Relaxed surfaces of Ni2Ge (P63/mmc)

Miller indices refer to the conventional cell with roughly a = 4.0 Å, c = 5.0 Å. A slab's termination, or an adsorbate's site, needn't be the most stable one. Unless it was free, the lattice is the bulk crystal's, which may come from another functional.

A (0001) slab (8 Ge and 16 Ni atoms), relaxed in RPBE with the first 13 atoms held:
24
Lattice="4.061 0 0 0 7.0338 0 0 0 24.2722" pbc="T T F"
Ni 0 7.022 6.05
Ge 2.03 1.239 6.568
Ge 0 4.694 6.928
Ni 0 2.321 7.175
Ni 2.03 5.932 7.208
Ni 2.03 3.521 8.24
Ni 0 7.026 8.422
Ni 2.03 1.172 9.6
Ge 0 2.345 9.6
Ni 0 4.689 9.6
Ge 2.03 5.861 9.6
Ni 0 0 10.886
Ni 2.03 3.517 10.886
Ge 0 4.693 12.117
Ge 2.03 1.184 12.154
Ni 0 2.337 12.239
Ni 2.03 5.887 12.191
Ni 2.03 3.546 13.346
Ni 0 0.001 13.539
Ni 0 4.628 14.522
Ni 2.03 1.214 14.58
Ge 2.03 5.872 14.827
Ge 0 2.295 15.181
Ni 2.03 3.551 15.71

A (0001) slab with H added as an adsorbate (16 Ge, 1 H and 32 Ni atoms), relaxed in RPBE with the first 26 atoms held:
49
Lattice="4.061 7.0338 0 -4.061 7.0338 0 0 0 24.2722" pbc="T T F"
Ni 0 7.022 6.05
Ni 0 14.056 6.05
Ge -2.03 8.273 6.568
Ge 2.03 8.273 6.568
Ge 0 4.694 6.928
Ge 0 11.728 6.928
Ni 0 2.321 7.175
Ni -2.03 5.932 7.208
Ni 2.03 5.932 7.208
Ni 0 9.355 7.175
Ni -2.03 3.521 8.24
Ni 2.03 3.521 8.24
Ni 0 7.026 8.422
Ni 0 14.06 8.422
Ge 0 2.345 9.6
Ni 0 4.689 9.6
Ge -2.03 5.861 9.6
Ge 2.03 5.861 9.6
Ni -2.03 8.206 9.6
Ni 2.03 8.206 9.6
Ge 0 9.378 9.6
Ni 0 11.723 9.6
Ni 0 0 10.886
Ni -2.03 3.517 10.886
Ni 2.03 3.517 10.886
Ni 0 7.034 10.886
Ni -0.005 2.264 12.148
Ni -2.099 5.911 12.117
Ni 2.103 5.909 12.129
Ge -1.89 8.293 12.136
Ge 1.885 8.288 12.133
Ge -0.001 11.539 12.124
Ge -0.001 4.701 12.17
Ni -0.004 9.35 13.164
Ni -1.87 3.613 13.369
Ni 1.845 3.62 13.386
Ni 0.01 6.802 13.508
Ni 4.06 7.032 13.539
Ni 0.014 11.564 14.54
Ni -1.892 8.239 14.569
Ni 1.93 8.249 14.561
Ge -2.092 5.864 14.732
Ge 2.102 5.857 14.804
Ge 0.023 2.231 14.894
Ni 0.011 4.699 14.956
Ge 0.036 9.314 15.669
Ni -1.951 3.507 15.8
Ni -2.007 10.514 15.764
H -0.645 4.338 16.39

A (0001) slab with H added as an adsorbate (16 Ge, 1 H and 32 Ni atoms), relaxed in RPBE with the first 26 atoms held:
49
Lattice="4.061 7.0338 0 -4.061 7.0338 0 0 0 24.2722" pbc="T T F"
Ni 0 7.022 6.05
Ni 0 14.056 6.05
Ge -2.03 8.273 6.568
Ge 2.03 8.273 6.568
Ge 0 4.694 6.928
Ge 0 11.728 6.928
Ni 0 2.321 7.175
Ni -2.03 5.932 7.208
Ni 2.03 5.932 7.208
Ni 0 9.355 7.175
Ni -2.03 3.521 8.24
Ni 2.03 3.521 8.24
Ni 0 7.026 8.422
Ni 0 14.06 8.422
Ge 0 2.345 9.6
Ni 0 4.689 9.6
Ge -2.03 5.861 9.6
Ge 2.03 5.861 9.6
Ni -2.03 8.206 9.6
Ni 2.03 8.206 9.6
Ge 0 9.378 9.6
Ni 0 11.723 9.6
Ni 0 0 10.886
Ni -2.03 3.517 10.886
Ni 2.03 3.517 10.886
Ni 0 7.034 10.886
Ge 0.002 4.69 12.15
Ge -0.002 11.723 12.15
Ni -0.003 2.333 12.157
Ni -2.03 5.885 12.199
Ni 2.03 5.883 12.177
Ge -2.03 8.219 12.198
Ge 2.03 8.212 12.229
Ni 0.003 9.367 12.157
Ni -2.03 3.519 13.349
Ni 2.03 3.523 13.337
Ni 0.014 7.038 13.539
Ni 4.047 7.038 13.539
Ni 0 4.62 14.547
Ni 0 11.654 14.547
Ni -2.03 8.217 14.607
Ni 2.03 8.221 14.659
Ge -2.03 5.854 14.841
Ge 2.03 5.837 14.876
Ge 0.015 2.299 15.238
Ge -0.015 9.333 15.238
Ni -2.03 3.541 15.722
Ni -2.03 10.547 15.764
H -2.03 10.446 17.258

A (0001) slab with S added as an adsorbate (16 Ge, 32 Ni and 1 S atoms), relaxed in RPBE with the first 26 atoms held:
49
Lattice="4.061 7.0338 0 -4.061 7.0338 0 0 0 24.2722" pbc="T T F"
Ni 0 7.022 6.05
Ni 0 14.056 6.05
Ge -2.03 8.273 6.568
Ge 2.03 8.273 6.568
Ge 0 4.694 6.928
Ge 0 11.728 6.928
Ni 0 2.321 7.175
Ni -2.03 5.932 7.208
Ni 2.03 5.932 7.208
Ni 0 9.355 7.175
Ni -2.03 3.521 8.24
Ni 2.03 3.521 8.24
Ni 0 7.026 8.422
Ni 0 14.06 8.422
Ge 0 2.345 9.6
Ni 0 4.689 9.6
Ge -2.03 5.861 9.6
Ge 2.03 5.861 9.6
Ni -2.03 8.206 9.6
Ni 2.03 8.206 9.6
Ge 0 9.378 9.6
Ni 0 11.723 9.6
Ni 0 0 10.886
Ni -2.03 3.517 10.886
Ni 2.03 3.517 10.886
Ni 0 7.034 10.886
Ni 0 2.259 12.085
Ge 0 4.691 12.144
Ni -2.108 5.894 12.119
Ni 2.108 5.894 12.119
Ge -1.887 8.28 12.13
Ge 1.888 8.28 12.13
Ge 0 11.529 12.127
Ni 0 9.34 13.147
Ni -1.806 3.601 13.427
Ni 1.806 3.601 13.427
Ni 0 6.77 13.505
Ni 0 14.034 13.543
Ni -1.891 8.221 14.573
Ni 1.891 8.221 14.572
Ni 0 11.511 14.563
Ge 0 2.216 14.693
Ge -2.122 5.842 14.722
Ge 2.122 5.843 14.722
Ni 0 4.859 15.137
Ge 0 9.343 15.648
Ni -1.951 3.447 15.886
Ni 1.952 3.448 15.886
S 0.001 3.556 16.919

A (0001) slab with S added as an adsorbate (16 Ge, 32 Ni and 1 S atoms), relaxed in RPBE with the first 26 atoms held:
49
Lattice="4.061 7.0338 0 -4.061 7.0338 0 0 0 24.2722" pbc="T T F"
Ni 0 7.022 6.05
Ni 0 14.056 6.05
Ge -2.03 8.273 6.568
Ge 2.03 8.273 6.568
Ge 0 4.694 6.928
Ge 0 11.728 6.928
Ni 0 2.321 7.175
Ni -2.03 5.932 7.208
Ni 2.03 5.932 7.208
Ni 0 9.355 7.175
Ni -2.03 3.521 8.24
Ni 2.03 3.521 8.24
Ni 0 7.026 8.422
Ni 0 14.06 8.422
Ge 0 2.345 9.6
Ni 0 4.689 9.6
Ge -2.03 5.861 9.6
Ge 2.03 5.861 9.6
Ni -2.03 8.206 9.6
Ni 2.03 8.206 9.6
Ge 0 9.378 9.6
Ni 0 11.723 9.6
Ni 0 0 10.886
Ni -2.03 3.517 10.886
Ni 2.03 3.517 10.886
Ni 0 7.034 10.886
Ni -2.095 5.888 12.074
Ni 2.064 5.942 12.125
Ge -1.875 8.281 12.072
Ge 1.872 8.318 12.078
Ni 0.002 2.228 12.21
Ge -0.008 4.68 12.163
Ge -0.026 11.581 12.166
Ni -0.007 9.375 13.119
Ni -1.845 3.648 13.447
Ni 1.829 3.665 13.402
Ni -0.047 6.79 13.501
Ni -0.012 13.979 13.544
Ni 1.906 8.174 14.485
Ni -1.948 8.293 14.469
Ni 0.063 11.513 14.606
Ge -2.115 5.961 14.747
Ge -0.023 2.202 14.837
Ge 2.117 5.797 14.775
Ni 0.02 4.647 15.008
Ge 0.003 9.165 15.606
Ni -1.985 10.453 15.762
Ni 2.078 10.28 15.898
S -1.307 5.095 16.77

A (0001) slab (16 Ge and 32 Ni atoms), relaxed in RPBE with the first 26 atoms held:
48
Lattice="4.061 7.0338 0 -4.061 7.0338 0 0 0 24.2722" pbc="T T F"
Ni 0 7.022 6.05
Ni 0 14.056 6.05
Ge -2.03 8.273 6.568
Ge 2.03 8.273 6.568
Ge 0 4.694 6.928
Ge 0 11.728 6.928
Ni 0 2.321 7.175
Ni -2.03 5.932 7.208
Ni 2.03 5.932 7.208
Ni 0 9.355 7.175
Ni -2.03 3.521 8.24
Ni 2.03 3.521 8.24
Ni 0 7.026 8.422
Ni 0 14.06 8.422
Ge 0 2.345 9.6
Ni 0 4.689 9.6
Ge -2.03 5.861 9.6
Ge 2.03 5.861 9.6
Ni -2.03 8.206 9.6
Ni 2.03 8.206 9.6
Ge 0 9.378 9.6
Ni 0 11.723 9.6
Ni 0 0 10.886
Ni -2.03 3.517 10.886
Ni 2.03 3.517 10.886
Ni 0 7.034 10.886
Ni 0 2.278 12.148
Ge 0 4.7 12.139
Ge -1.904 8.278 12.144
Ge 1.904 8.278 12.144
Ge 0 11.525 12.103
Ni -2.107 5.902 12.155
Ni 2.107 5.902 12.155
Ni 0 9.33 13.162
Ni -1.915 3.582 13.353
Ni 1.915 3.582 13.353
Ni 0 6.843 13.499
Ni 0 0.035 13.572
Ni 0 11.586 14.515
Ni 0 4.621 14.631
Ni -1.918 8.246 14.589
Ni 1.918 8.246 14.589
Ge -2.068 5.86 14.802
Ge 2.068 5.86 14.802
Ge 0 2.226 15.032
Ni -2.007 3.526 15.732
Ni 2.007 3.526 15.732
Ge 0 9.336 15.664

A (11-20) slab with S added as an adsorbate (20 Ge, 40 Ni and 1 S atoms), relaxed in RPBE with the first 36 atoms held:
61
Lattice="5.1461 7.0338 0 -5.1461 7.0338 0 0 0 22.1019" pbc="T T F"
Ge -3.86 5.617 5.557
Ge 1.287 5.617 5.557
Ge -1.287 8.451 5.557
Ge 3.86 8.451 5.557
Ni -1.287 6.063 5.692
Ni 3.86 6.063 5.692
Ni -3.86 8.004 5.692
Ni 1.287 8.004 5.692
Ni -2.573 3.517 5.937
Ni 0 3.517 5.937
Ni 2.573 3.517 5.937
Ni 0 10.551 5.937
Ge 1.287 2.287 7.689
Ge -1.287 4.747 7.689
Ge 1.287 9.321 7.689
Ge -1.287 11.78 7.689
Ni 0 0 7.807
Ni -1.287 2.33 7.826
Ni 1.287 4.704 7.826
Ni -2.573 7.034 7.807
Ni 0 7.034 7.807
Ni 2.573 7.034 7.807
Ni -1.287 9.364 7.826
Ni 1.287 11.738 7.826
Ni -2.573 3.517 9.801
Ni 0 3.517 9.801
Ni 2.573 3.517 9.801
Ge -3.86 5.861 9.801
Ni -1.287 5.861 9.801
Ge 1.287 5.861 9.801
Ni 3.86 5.861 9.801
Ni -3.86 8.206 9.801
Ge -1.287 8.206 9.801
Ni 1.287 8.206 9.801
Ge 3.86 8.206 9.801
Ni 0 10.551 9.801
Ni -1.287 2.324 11.774
Ni 1.33 4.662 11.77
Ni -2.573 7.024 11.789
Ni 0 7.024 11.789
Ni 2.578 7.017 11.836
Ni -1.287 9.395 11.794
Ni 1.243 11.696 11.77
Ni -0.005 14.051 11.836
Ge 1.291 2.27 11.921
Ge -1.287 4.727 11.886
Ge 1.282 9.304 11.921
Ge -1.287 11.795 11.898
Ni -2.566 3.514 13.66
Ni -0.007 3.514 13.66
Ni 2.562 3.543 13.784
Ni 0.011 10.576 13.784
Ni -1.287 6.013 13.906
Ni -3.866 8.025 13.934
Ni 1.293 8.025 13.934
Ge -3.763 5.663 13.965
Ge 1.19 5.663 13.965
Ni 3.86 6.041 14.009
Ge -1.287 8.384 13.983
Ge 3.86 8.442 14.045
S -1.287 11.35 15.409

A (11-20) slab with S added as an adsorbate (20 Ge, 40 Ni and 1 S atoms), relaxed in RPBE with the first 36 atoms held:
61
Lattice="5.1461 7.0338 0 -5.1461 7.0338 0 0 0 22.1019" pbc="T T F"
Ge -3.86 5.617 5.557
Ge 1.287 5.617 5.557
Ge -1.287 8.451 5.557
Ge 3.86 8.451 5.557
Ni -1.287 6.063 5.692
Ni 3.86 6.063 5.692
Ni -3.86 8.004 5.692
Ni 1.287 8.004 5.692
Ni -2.573 3.517 5.937
Ni 0 3.517 5.937
Ni 2.573 3.517 5.937
Ni 0 10.551 5.937
Ge 1.287 2.287 7.689
Ge -1.287 4.747 7.689
Ge 1.287 9.321 7.689
Ge -1.287 11.78 7.689
Ni 0 0 7.807
Ni -1.287 2.33 7.826
Ni 1.287 4.704 7.826
Ni -2.573 7.034 7.807
Ni 0 7.034 7.807
Ni 2.573 7.034 7.807
Ni -1.287 9.364 7.826
Ni 1.287 11.738 7.826
Ni -2.573 3.517 9.801
Ni 0 3.517 9.801
Ni 2.573 3.517 9.801
Ge -3.86 5.861 9.801
Ni -1.287 5.861 9.801
Ge 1.287 5.861 9.801
Ni 3.86 5.861 9.801
Ni -3.86 8.206 9.801
Ge -1.287 8.206 9.801
Ni 1.287 8.206 9.801
Ge 3.86 8.206 9.801
Ni 0 10.551 9.801
Ni 0.021 7.013 11.722
Ni 2.58 7.071 11.734
Ni 1.285 11.736 11.745
Ni -1.193 2.35 11.789
Ni 1.272 4.686 11.787
Ni -2.567 7.013 11.753
Ge -1.284 11.701 11.83
Ge 1.31 2.276 11.914
Ni -1.282 9.273 11.9
Ge 1.256 9.346 11.88
Ge -1.274 4.785 11.99
Ni -5.127 7.043 11.976
Ni 2.556 10.5 13.593
Ni 0.068 3.519 13.734
Ni 2.605 3.589 13.704
Ni 0.024 10.752 13.696
Ni 3.616 5.937 13.807
Ge -3.711 5.747 13.918
Ni -1.198 6.394 13.897
Ni 1.157 8.037 13.876
Ge 1.194 5.66 14.028
Ni -3.382 8.11 13.977
Ge 3.641 8.325 13.974
Ge -1.093 8.74 14.378
S 0.261 1.99 15.345
